Relaxed structures: P4/nmm BiOI(001) on R-3m Cs2O(10-14)

2 cells of BiOI(001) on 1 of Cs2O(10-14), with [100] along [1-210]; the film is strained by +4.0% and +0.4% in the plane and −0.5% along its normal. The learned potential PET-MAD placed the film on the substrate, for up to three pairs of terminations. DFT then relaxed up to 6 Å on each side of the interface, with the rest of the substrate held and the rest of the film rigid, and the same atoms of each slab alone.

The interface (8 Bi, 14 Cs, 8 I and 15 O atoms), relaxed in r2SCAN+rVV10:
45
Lattice="4.1547 0 0 0 8.0178 0 0 0 50.4" pbc="T T F"
Cs 2.058 0.737 7.327
Cs 2.069 4.386 7.634
O 4.131 2.345 8.002
O 2.074 5.192 10.351
Cs 4.15 7.126 10.424
Cs 0.002 3.229 10.585
Cs 2.077 5.491 13.244
O 0 7.424 13.297
Cs 2.077 1.339 13.35
Cs 0 7.644 16.127
O 2.077 1.559 16.18
Cs 0 3.492 16.233
Cs 2.077 1.779 19.01
O 0 3.712 19.063
Cs 2.077 5.645 19.116
Cs 0.002 7.85 21.702
Cs 0.003 3.97 21.96
O 2.08 5.893 21.966
O 0 0.83 24.152
Cs 2.081 6.809 24.737
Cs 2.076 2.415 25.005
I 0.001 4.601 27.778
I 0.001 0.57 27.854
Bi 2.078 2.565 29.733
Bi 2.077 6.586 29.728
O 0.001 2.578 30.847
O 2.079 0.573 30.895
O 2.08 4.577 30.885
O 0.001 6.576 30.85
Bi 0.001 0.568 32.063
Bi 0.001 4.577 32.063
I 2.08 2.573 33.883
I 2.08 6.582 33.883
I 0.004 0.57 37.043
I 0.004 4.579 37.043
Bi 2.076 2.572 38.866
Bi 2.076 6.581 38.866
O 0.002 2.574 40.033
O 0.002 6.583 40.033
O 2.08 0.567 40.071
O 2.08 4.575 40.071
Bi 4.153 0.565 41.233
Bi 4.153 4.574 41.233
I 2.079 2.581 43.055
I 2.079 6.59 43.055

The strained slab of P4/nmm BiOI(001) alone (8 Bi, 8 I and 8 O atoms), relaxed in r2SCAN+rVV10:
24
Lattice="4.1547 0 0 0 8.0178 0 0 0 28.8" pbc="T T F"
I 0.009 0.561 6.809
I 0.01 4.57 6.811
Bi 2.068 2.562 8.632
Bi 2.067 6.571 8.633
O 2.079 0.561 9.83
O 0.004 2.561 9.796
O 2.079 4.568 9.832
O 0.003 6.568 9.797
Bi 4.154 0.557 10.999
Bi 4.154 4.566 10.999
I 2.079 2.563 12.819
I 2.079 6.572 12.819
I 0.002 0.559 15.978
I 0.002 4.568 15.978
Bi 2.075 2.561 17.802
Bi 2.075 6.57 17.802
O 2.079 0.556 19.006
O 0.001 2.564 18.969
O 2.079 4.565 19.006
O 0.001 6.573 18.969
Bi 4.152 0.554 20.169
Bi 4.152 4.563 20.169
I 2.077 2.571 21.991
I 2.077 6.579 21.991
